Relaxed surfaces of Co4ZnGa11 (P2/m)

Miller indices refer to the conventional cell with roughly a = 6.2 Å, b = 6.3 Å, c = 6.2 Å, beta = 90.1°. A slab's termination, or an adsorbate's site, needn't be the most stable one. Unless it was free, the lattice is the bulk crystal's, which may come from another functional.

A (111) slab with CO added as an adsorbate (CCo8Ga22OZn2), relaxed in RPBE with the first 16 atoms held:
34
Lattice="8.9862 0 0 4.451 7.8726 0 0 0 20.7438" pbc="T T F"
Ga 6.685 6.549 5.553
Ga 4.536 5.014 5.852
Ga 8.9 5.088 5.885
Ga 11.202 4.051 6.258
Ga 8.126 0.017 6.869
Ga 5.276 0.099 6.892
Co 6.755 1.961 7.184
Ga 6.671 4.402 7.575
Zn 4.451 2.553 7.79
Ga 8.944 2.553 7.79
Co 5.275 6.491 7.792
Co 8.078 6.487 7.787
Ga 2.231 0.704 8.005
Co 2.15 3.048 8.506
Ga 3.581 5.061 8.722
Ga 9.772 5.114 8.799
Ga 6.667 1.733 9.455
Ga 4.378 7.725 9.629
Ga 8.926 7.72 9.622
Ga 6.654 5.899 9.859
Ga 3.583 2.573 10.653
Co 11.204 4.621 10.703
Ga 9.74 2.649 10.782
Co 5.352 1.119 11.374
Co 7.985 1.126 11.38
Ga 11.118 6.914 11.495
Zn 8.958 5.017 11.735
Ga 4.318 4.978 11.754
Ga 6.687 3.186 11.939
Co 6.578 5.694 12.309
Ga 8.118 7.607 12.297
Ga 5.131 7.668 12.336
C 6.648 5.408 14.044
O 6.682 5.217 15.194

A (111) slab with CO added as an adsorbate (CCo8Ga22OZn2), relaxed in RPBE with the first 16 atoms held:
34
Lattice="8.9862 0 0 4.451 7.8726 0 0 0 20.7438" pbc="T T F"
Ga 8.163 7.517 5.942
Ga 5.136 7.606 5.929
Co 6.583 5.705 6.137
Ga 6.705 3.235 6.264
Ga 4.341 4.9 6.485
Zn 8.962 4.913 6.507
Ga 11.122 6.897 6.777
Co 5.377 1.129 6.881
Co 7.984 1.131 6.882
Co 11.219 4.611 7.572
Ga 9.772 2.597 7.701
Ga 3.581 2.544 7.778
Ga 6.682 5.957 8.424
Ga 4.409 7.765 8.612
Ga 8.902 7.765 8.612
Ga 6.671 1.701 8.799
Ga 3.662 5.083 9.439
Ga 9.725 5.125 9.38
Co 2.152 3.068 9.848
Ga 2.235 0.724 10.394
Co 5.335 6.524 10.431
Co 8.032 6.514 10.417
Zn 4.417 2.613 10.747
Ga 8.985 2.585 10.713
Ga 6.674 4.375 10.794
Ga 5.301 0.016 11.291
Co 6.757 1.926 11.281
Ga 12.532 7.777 11.327
Ga 11.216 4.237 11.997
Ga 4.496 5.26 12.436
Ga 8.955 5.296 12.378
Ga 6.709 6.688 12.817
C 6.717 2.137 13.03
O 6.699 2.245 14.191

A (11-1) slab with CO added as an adsorbate (CCo16Ga44OZn4), relaxed in RPBE with the first 36 atoms held:
66
Lattice="8.9661 0 0 0.0843 15.7566 0 0 0 21.4013" pbc="T T F"
Zn 0.18 15.532 5.751
Ga 4.509 15.729 5.783
Ga 2.159 1.229 5.947
Ga 6.834 8.122 5.937
Ga 5.316 5.237 6.727
Ga 0.79 12.932 6.672
Ga 8.17 5.224 6.792
Ga 3.771 12.955 6.759
Co 6.727 3.256 7.002
Co 2.287 11.108 7
Ga 6.782 0.764 7.107
Ga 2.301 8.622 7.063
Ga 8.975 2.571 7.33
Ga 4.467 2.588 7.367
Ga 4.541 10.322 7.352
Ga 9.004 10.305 7.381
Ga 2.212 4.564 7.634
Co 0.932 6.636 7.621
Ga 6.74 12.39 7.636
Co 5.415 14.49 7.57
Co 3.593 6.58 7.689
Co 8.152 14.429 7.661
Co 2.237 2.176 8.299
Co 6.762 10.054 8.299
Ga 0.855 0.078 8.527
Ga 5.38 7.957 8.527
Ga 3.586 0.058 8.557
Ga 8.111 7.936 8.557
Ga 6.763 3.574 9.275
Ga 2.322 11.452 9.275
Ga 4.483 5.316 9.451
Zn 8.966 5.316 9.451
Zn 4.525 13.194 9.451
Ga 9.008 13.194 9.451
Ga 2.203 7.058 9.626
Ga 6.728 14.936 9.626
Ga 3.668 2.633 10.231
Ga 0.796 2.67 10.222
Ga 5.334 10.519 10.227
Ga 8.155 10.494 10.4
Co 6.739 8.415 10.538
Co 2.216 0.57 10.616
Co 5.342 4.058 11.213
Ga 6.749 6.086 11.248
Co 0.942 11.944 11.187
Co 8.067 3.999 11.296
Co 3.621 11.871 11.319
Ga 2.313 13.958 11.265
Ga 8.946 0.207 11.533
Ga 8.886 8.062 11.509
Ga 4.44 0.264 11.617
Ga 4.588 8.065 11.577
Ga 2.123 9.886 11.705
Ga 6.647 1.991 11.802
Co 6.774 15.253 11.901
Ga 0.806 5.416 12.107
Co 2.221 7.414 12.088
Ga 5.295 13.379 12.089
Ga 3.668 5.436 12.178
Ga 8.236 13.316 12.171
Ga 2.283 1.589 12.901
Ga 4.667 10.468 13.014
Ga 0.05 2.794 13.092
Zn 4.363 2.94 13.13
C 2.183 7.671 13.831
O 2.153 7.83 14.986
